Relaxed structures: P63/mmc WS2(0001) on Fm-3m PbSe(111)

7 cells of WS2(0001) on 4 of PbSe(111), with [1-540] along [10-1]; the film is strained by +3.7% and +3.7% in the plane and −1.2% along its normal. The learned potential PET-MAD placed the film on the substrate, for up to three pairs of terminations. DFT then relaxed up to 6 Å on each side of the interface, with the rest of the substrate held and the rest of the film rigid, and the same atoms of each slab alone.

The strained slab of P63/mmc WS2(0001) alone (56 S and 28 W atoms), relaxed in r2SCAN+rVV10:
84
Lattice="-8.6904 0 0 4.3452 -7.5261 0 0 0 34.56" pbc="T T F"
S -1.332 -6.948 6.561
S 1.772 -5.873 6.561
S -3.815 -4.798 6.561
S -0.711 -3.723 6.561
S -6.298 -2.648 6.561
S -3.194 -1.573 6.561
S -0.09 -0.497 6.561
W -3.193 -6.59 8.086
W -0.09 -5.516 8.086
W -5.676 -4.441 8.086
W -2.572 -3.365 8.086
W 0.531 -2.29 8.086
W -5.055 -1.215 8.086
W -1.952 -0.14 8.086
S -1.331 -6.949 9.609
S 1.772 -5.874 9.609
S -3.814 -4.799 9.609
S -0.711 -3.723 9.609
S -6.297 -2.648 9.609
S -3.193 -1.573 9.609
S -0.09 -0.498 9.609
S 0.532 -7.304 12.627
S -5.054 -6.228 12.627
S -1.951 -5.153 12.627
S 1.153 -4.078 12.627
S -4.434 -3.003 12.627
S -1.33 -1.928 12.627
S -6.917 -0.853 12.627
W -3.19 -6.588 14.158
W -0.086 -5.513 14.158
W -5.673 -4.438 14.158
W -2.57 -3.362 14.158
W 0.534 -2.287 14.158
W -5.053 -1.212 14.158
W -1.949 -0.137 14.158
S 0.532 -7.305 15.689
S -5.055 -6.23 15.689
S -1.951 -5.155 15.689
S 1.153 -4.079 15.689
S -4.434 -3.004 15.689
S -1.33 -1.929 15.689
S -6.917 -0.854 15.689
S -3.176 -6.575 18.761
S -0.073 -5.5 18.761
S -5.659 -4.425 18.761
S -2.556 -3.349 18.761
S 0.548 -2.274 18.761
S -5.039 -1.199 18.761
S -1.935 -0.124 18.761
W 0.548 -7.291 20.29
W -5.039 -6.215 20.29
W -1.935 -5.14 20.29
W 1.169 -4.065 20.29
W -4.418 -2.99 20.29
W -1.314 -1.915 20.29
W -6.901 -0.84 20.29
S -3.175 -6.577 21.819
S -0.072 -5.502 21.819
S -5.658 -4.426 21.819
S -2.555 -3.351 21.819
S 0.549 -2.276 21.819
S -5.037 -1.201 21.819
S -1.934 -0.126 21.819
S 0.546 -7.28 24.883
S -5.041 -6.205 24.883
S -1.937 -5.13 24.883
S 1.167 -4.054 24.883
S -4.42 -2.979 24.883
S -1.316 -1.904 24.883
S -6.903 -0.829 24.883
W -3.178 -6.565 26.414
W -0.075 -5.49 26.414
W -5.661 -4.415 26.414
W -2.558 -3.34 26.414
W 0.546 -2.265 26.414
W -5.041 -1.19 26.414
W -1.937 -0.114 26.414
S 0.546 -7.282 27.947
S -5.041 -6.207 27.947
S -1.937 -5.132 27.947
S 1.167 -4.057 27.947
S -4.42 -2.981 27.947
S -1.316 -1.906 27.947
S -6.903 -0.831 27.947
